Relaxed crystal structures

GdPt5 (F-43m), relaxed in r2SCAN:
{"group": "F-43m", "cell": {"a": 7.491}, "sites": [["Gd", "4a", 0, 0, 0], ["Pt", "4c", 0.25, 0.25, 0.25], ["Pt", "16e", 0.6243, 0.6243, 0.6243]]}

GdPt4In (F-43m), relaxed in r2SCAN:
{"group": "F-43m", "cell": {"a": 7.606}, "sites": [["Gd", "4a", 0, 0, 0], ["In", "4c", 0.25, 0.25, 0.25], ["Pt", "16e", 0.6245, 0.6245, 0.6245]]}

GdPt4Tl (F-43m), relaxed in r2SCAN:
{"group": "F-43m", "cell": {"a": 7.645}, "sites": [["Gd", "4a", 0, 0, 0], ["Tl", "4c", 0.25, 0.25, 0.25], ["Pt", "16e", 0.6247, 0.6247, 0.6247]]}

GdPt4Hg (F-43m), relaxed in r2SCAN:
{"group": "F-43m", "cell": {"a": 7.594}, "sites": [["Gd", "4a", 0, 0, 0], ["Hg", "4c", 0.25, 0.25, 0.25], ["Pt", "16e", 0.6245, 0.6245, 0.6245]]}

GdPt2Pb (P63/mmc), relaxed in r2SCAN:
{"group": "P6_3/mmc", "cell": {"a": 4.658, "c": 9.092}, "sites": [["Gd", "2c", "1/3", "2/3", 0.25], ["Pb", "2a", 0, 0, 0], ["Pt", "4f", "1/3", "2/3", 0.5941]]}

GdPt2Pb (P63/mmc), relaxed in PBE:
{"group": "P6_3/mmc", "cell": {"a": 4.715, "c": 9.104}, "sites": [["Gd", "2c", "1/3", "2/3", 0.25], ["Pb", "2a", 0, 0, 0], ["Pt", "4f", "1/3", "2/3", 0.5946]]}

GdPt4In (F-43m), relaxed in PBE:
{"group": "F-43m", "cell": {"a": 7.664}, "sites": [["Gd", "4a", 0, 0, 0], ["In", "4c", 0.25, 0.25, 0.25], ["Pt", "16e", 0.6246, 0.6246, 0.6246]]}

GdPt4In (C2221), relaxed in r2SCAN:
{"group": "C222_1", "cell": {"a": 7.61, "b": 7.608, "c": 7.588}, "sites": [["Gd", "4a", 0.2509, 0, 0], ["Pt", "8c", 0.1014, 0.3547, 0.1021], ["Pt", "8c", 0.1467, 0.1038, 0.3557], ["In", "4b", 0, 0.7576, 0.25]]}

GdPt4Cd (F-43m), relaxed in r2SCAN:
{"group": "F-43m", "cell": {"a": 7.581}, "sites": [["Gd", "4a", 0, 0, 0], ["Cd", "4c", 0.25, 0.25, 0.25], ["Pt", "16e", 0.6244, 0.6244, 0.6244]]}
